Relaxed point defects in SnAs2O5 (Pbcn)

Each is one defect in a periodic cell, named by the atoms that it adds and removes. Nearby atoms may have rearranged, and its site needn't be the most stable one. Unless it was free, the lattice is the bulk crystal's, which may come from another functional.

Ta in place of one Sn atom (As32O80Sn15Ta, charge +1), loosely relaxed in r2SCAN:
128
Lattice="6.9915 -10.4751 0 6.9915 10.4751 0 6.9915 0 12.1076" pbc="T T T"
As 6.205 -6.789 0.096
As 4.274 -1.607 0.106
As 11.264 -1.582 0.113
As 6.216 3.63 0.112
O 4.558 -5.951 0.321
O 5.935 -0.702 0.301
O 12.955 -0.653 0.327
O 4.557 4.547 0.3
O 4.779 -3.094 0.916
O 11.792 -3.07 0.896
O 5.696 2.145 0.915
O 12.787 2.109 0.917
O 6.994 -6.01 1.51
Sn 10.505 -4.534 1.498
O 3.499 -0.758 1.507
O 10.485 -0.757 1.516
Sn 6.989 0.685 1.513
Ta 13.983 0.733 1.514
O 6.989 4.47 1.512
Sn 10.474 5.939 1.528
O 8.187 -8.366 2.11
O 9.208 -3.091 2.11
O 8.282 2.147 2.111
O 9.186 7.403 2.133
O 9.429 -5.948 2.703
O 8.05 -0.699 2.724
O 15.011 -0.653 2.697
O 9.425 4.548 2.725
As 7.78 -6.784 2.927
As 9.712 -1.603 2.919
As 7.763 3.633 2.914
As 9.712 8.894 2.911
As 6.212 -3.623 3.127
As 13.215 -3.643 3.137
As 4.285 1.603 3.141
As 11.212 1.622 3.122
O 12.896 0.66 3.234
O 11.549 -4.551 3.316
O 5.929 0.689 3.331
O 11.55 5.931 3.33
O 12.687 -2.152 3.927
O 4.803 3.087 3.944
O 11.779 3.088 3.916
O 5.702 -2.154 3.952
Sn 10.506 -5.927 4.538
O 7.028 -4.485 4.495
Sn 6.998 -0.693 4.546
Sn 13.972 -0.703 4.539
O 3.487 0.763 4.533
O 10.478 0.768 4.514
Sn 10.489 4.551 4.542
O 6.987 5.999 4.542
O 9.187 -7.387 5.08
O 8.291 -2.154 5.133
O 15.277 -2.149 5.119
O 9.201 3.088 5.136
O 9.438 -4.547 5.741
O 15.016 0.71 5.719
O 9.429 5.936 5.748
O 8.055 0.697 5.751
As 9.69 -8.865 5.916
As 7.776 -3.646 5.921
As 14.764 -3.632 5.937
As 9.71 1.603 5.938
As 11.256 -1.615 6.168
As 6.216 3.625 6.173
As 13.196 3.632 6.177
As 11.27 8.876 6.171
O 12.914 -0.693 6.347
O 11.547 -5.942 6.36
O 5.942 -0.695 6.365
O 11.546 4.545 6.356
O 11.782 -3.093 6.976
O 5.701 2.147 6.99
O 12.673 2.151 6.984
O 11.783 7.391 6.975
O 13.986 -6 7.566
Sn 10.488 -4.554 7.568
O 10.486 -0.769 7.564
O 17.479 -0.754 7.563
Sn 6.998 0.69 7.573
Sn 13.974 0.69 7.561
O 13.978 4.475 7.566
Sn 10.488 5.934 7.567
O 15.269 2.15 8.146
O 9.194 -3.093 8.163
O 16.185 -3.083 8.16
O 8.298 2.152 8.153
O 9.427 -5.941 8.773
O 8.062 -0.691 8.788
O 15.036 -0.692 8.769
O 9.427 4.547 8.778
As 9.72 -1.611 8.966
As 16.699 -1.596 8.96
As 7.774 3.635 8.958
As 14.755 3.629 8.962
As 11.28 -8.871 9.217
As 13.204 -3.65 9.214
As 11.262 1.599 9.196
As 13.207 6.839 9.198
O 11.541 -4.551 9.393
O 5.955 0.704 9.414
O 12.916 0.692 9.382
O 11.55 5.932 9.384
O 11.787 -7.391 10.049
O 12.688 -2.159 10.003
O 11.771 3.085 9.997
O 12.693 8.321 10.016
Sn 10.471 -5.928 10.594
O 13.955 -4.487 10.639
Sn 7.005 -0.704 10.595
Sn 13.979 -0.694 10.587
O 10.493 0.767 10.621
O 17.486 0.761 10.604
Sn 10.486 4.552 10.59
O 13.992 5.998 10.595
O 8.291 -2.151 11.208
O 15.279 -2.15 11.18
O 9.196 3.089 11.216
O 16.17 3.088 11.187
O 16.422 -4.54 11.802
O 15.041 0.692 11.801
O 16.423 5.925 11.816
O 8.076 0.664 11.899
As 14.77 -3.62 12.006
As 9.761 1.623 12.013
As 16.686 1.605 11.991
As 14.757 6.832 11.998

Ta in place of one Sn atom (As32O80Sn15Ta, charge -1), loosely relaxed in r2SCAN:
128
Lattice="6.9915 -10.4751 0 6.9915 10.4751 0 6.9915 0 12.1076" pbc="T T T"
As 6.257 -6.864 0.125
As 6.25 3.67 0.097
As 4.299 -1.608 0.157
As 2.947 1.785 0.174
O 4.588 -6.012 0.344
As 11.476 -1.429 0.29
O 5.978 -0.723 0.323
O 1.472 0.714 0.278
O 4.574 4.564 0.298
O 4.822 -3.123 0.922
O 11.756 -3.054 0.895
O 5.765 2.178 0.917
O 13.041 -0.75 0.984
O 12.925 2.053 0.96
O 7.04 -6.031 1.499
Sn 10.499 -4.521 1.497
Sn 7.036 0.701 1.49
O 7.044 4.49 1.49
Sn 10.488 5.916 1.501
O 3.632 -0.766 1.62
O 10.415 -0.75 1.581
Ta 14.146 0.685 1.638
O 9.174 -3.107 2.119
O 8.363 2.137 2.057
O 9.237 7.417 2.118
O 8.217 -8.285 2.413
O 9.441 -5.896 2.733
O 8.034 -0.714 2.709
O 9.439 4.536 2.718
As 9.674 -1.631 2.946
O 15.176 -0.623 2.875
As 7.805 3.604 2.875
As 7.757 -6.715 3.025
As 2.821 -1.627 2.984
As 13.252 -3.598 3.061
As 6.211 -3.677 3.151
As 4.304 1.64 3.171
As 11.343 1.561 3.184
O 11.574 -4.508 3.308
O 5.956 0.731 3.309
O 11.541 5.913 3.326
O 13.018 0.738 3.454
O 5.667 -2.154 3.836
O 12.776 -2.136 3.917
O 11.801 3.09 3.947
O 4.816 3.138 3.956
O 7.114 6.031 4.402
Sn 10.502 -5.874 4.536
Sn 6.947 -0.709 4.482
Sn 10.492 4.531 4.537
O 6.883 -4.452 4.646
Sn 14.032 -0.697 4.612
O 10.509 0.749 4.556
O 3.513 0.786 4.559
O 9.202 -7.344 5.116
O 8.225 -2.151 5.134
O 9.194 3.078 5.112
O 15.313 -2.152 5.23
O 8.012 0.707 5.641
O 9.408 -4.515 5.758
O 15.033 0.729 5.784
O 9.427 5.905 5.751
As 9.701 -8.832 5.939
As 14.763 -3.68 5.907
As 9.669 1.583 5.932
As 7.737 -3.612 5.993
As 11.277 -1.636 6.093
As 6.238 3.759 6.104
As 11.185 8.834 6.097
O 5.825 -0.682 6.216
As 13.168 3.598 6.216
O 11.552 -5.852 6.333
O 12.925 -0.702 6.38
O 11.535 4.531 6.361
O 5.677 2.22 6.686
O 11.772 -3.07 6.999
O 12.609 2.135 7.042
O 11.735 7.395 6.967
O 10.37 -0.752 7.339
O 17.349 -0.768 7.445
Sn 6.87 0.723 7.394
O 13.905 -6.01 7.639
Sn 10.471 -4.519 7.585
Sn 13.944 0.698 7.593
O 13.941 4.482 7.589
Sn 10.471 5.91 7.582
O 8.183 2.119 8.106
O 9.187 -3.075 8.181
O 16.153 -3.116 8.16
O 15.219 2.17 8.156
O 7.889 -0.773 8.438
O 9.423 -5.926 8.776
As 9.554 -1.468 8.808
O 15.011 -0.716 8.764
O 9.398 4.495 8.77
O 12.558 -9.779 8.927
As 11.116 -8.719 8.938
As 16.693 -1.601 8.913
As 7.734 3.585 8.97
As 14.741 3.656 8.982
As 13.2 -3.641 9.205
As 13.188 6.845 9.209
O 11.558 -4.554 9.383
O 12.919 0.669 9.434
As 11.235 1.509 9.396
O 11.52 5.874 9.375
O 11.785 -7.416 9.993
O 12.678 -2.172 10.039
O 11.778 3.076 9.983
O 12.638 8.257 10.039
O 17.286 0.797 10.269
Sn 6.911 -0.56 10.462
Sn 10.519 -5.953 10.599
O 13.98 -4.5 10.6
Sn 13.996 -0.727 10.597
Sn 10.47 4.529 10.584
O 13.996 5.955 10.571
O 8.342 -2.192 10.993
O 10.708 0.803 10.967
O 15.312 -2.172 11.161
O 16.179 3.092 11.197
O 9.223 3.057 11.25
O 16.409 -4.564 11.809
O 15.054 0.679 11.763
As 16.737 1.534 11.804
O 16.475 5.892 11.793
As 14.812 6.907 11.882
As 14.772 -3.638 11.983

Ta in place of one Sn atom (As32O80Sn15Ta, atomic moments summing to 0.8 μB), loosely relaxed in r2SCAN:
128
Lattice="6.9915 -10.4751 0 6.9915 10.4751 0 6.9915 0 12.1076" pbc="T T T"
As 6.227 -6.815 0.115
As 4.288 -1.607 0.122
O 1.292 0.702 0.065
As 2.864 1.718 0.076
As 6.236 3.648 0.11
As 11.343 -1.519 0.181
O 4.57 -5.973 0.329
O 5.957 -0.712 0.31
O 4.571 4.556 0.303
O 13.015 -0.681 0.541
O 4.798 -3.104 0.92
O 11.782 -3.064 0.899
O 12.846 2.095 0.94
O 5.729 2.161 0.923
O 7.002 -6.011 1.516
Sn 10.506 -4.528 1.502
O 3.555 -0.755 1.546
Sn 7.014 0.692 1.503
O 7.02 4.479 1.504
Sn 10.484 5.93 1.518
O 10.486 -0.752 1.574
Ta 14.054 0.711 1.558
O 9.199 -3.095 2.115
O 8.327 2.141 2.08
O 9.212 7.41 2.125
O 8.184 -8.317 2.273
O 9.433 -5.923 2.719
O 8.046 -0.705 2.717
O 9.438 4.54 2.721
O 15.08 -0.642 2.767
As 2.764 -1.595 2.935
As 9.7 -1.616 2.941
As 7.79 3.616 2.896
As 7.761 -6.748 2.986
As 6.211 -3.641 3.142
As 13.239 -3.627 3.097
As 4.298 1.623 3.169
As 11.276 1.591 3.158
O 11.563 -4.533 3.316
O 5.945 0.712 3.321
O 12.946 0.683 3.334
O 11.547 5.925 3.33
O 5.679 -2.145 3.897
O 12.742 -2.147 3.916
O 11.794 3.086 3.944
O 4.814 3.114 3.961
Sn 10.5 -5.902 4.537
Sn 6.974 -0.698 4.516
O 10.492 0.755 4.541
Sn 10.492 4.543 4.541
O 7.063 6.012 4.467
O 6.953 -4.462 4.575
Sn 14.008 -0.696 4.567
O 3.511 0.772 4.561
O 9.197 -7.369 5.098
O 8.258 -2.149 5.139
O 9.199 3.085 5.122
O 15.303 -2.145 5.166
O 8.03 0.706 5.694
O 9.422 -4.532 5.75
O 15.027 0.721 5.751
O 9.433 5.924 5.751
As 9.699 -8.847 5.935
As 14.771 -3.649 5.918
As 9.686 1.594 5.937
As 7.758 -3.627 5.96
As 11.279 -1.635 6.11
As 6.229 3.696 6.142
As 11.229 8.853 6.134
As 13.178 3.614 6.205
O 11.549 -5.898 6.345
O 5.878 -0.686 6.286
O 12.926 -0.7 6.353
O 11.54 4.54 6.361
O 5.681 2.181 6.824
O 11.785 -3.086 6.98
O 12.632 2.143 7.021
O 11.766 7.394 6.977
O 10.434 -0.758 7.423
O 17.426 -0.754 7.509
Sn 6.928 0.71 7.483
O 13.93 -6.001 7.621
Sn 10.487 -4.539 7.574
Sn 13.954 0.694 7.574
O 13.948 4.483 7.589
Sn 10.483 5.926 7.577
O 8.24 2.144 8.119
O 15.24 2.16 8.149
O 9.199 -3.089 8.166
O 16.172 -3.092 8.152
O 7.982 -0.746 8.58
O 9.423 -5.932 8.772
O 15.027 -0.698 8.766
O 9.417 4.53 8.779
As 16.698 -1.594 8.934
As 9.651 -1.533 8.858
As 7.757 3.61 8.968
As 14.746 3.641 8.973
As 11.192 -8.789 9.067
O 12.746 -9.767 9.164
As 13.205 -3.644 9.212
As 13.197 6.846 9.222
As 11.25 1.553 9.319
O 11.548 -4.546 9.39
O 12.922 0.684 9.412
O 11.537 5.918 9.389
O 11.781 -7.392 10.013
O 12.688 -2.16 10.016
O 11.783 3.093 9.982
O 12.67 8.29 10.07
O 17.388 0.784 10.432
Sn 6.999 -0.667 10.535
Sn 10.49 -5.935 10.593
O 13.97 -4.488 10.624
Sn 13.993 -0.708 10.593
Sn 10.483 4.544 10.592
O 13.995 5.971 10.592
O 10.629 0.795 10.842
O 8.326 -2.177 11.113
O 15.302 -2.157 11.172
O 9.218 3.082 11.242
O 16.174 3.097 11.199
O 16.421 -4.546 11.809
O 15.05 0.688 11.785
O 16.443 5.912 11.809
As 16.714 1.573 11.901
As 14.776 -3.624 11.997
As 14.783 6.861 11.957
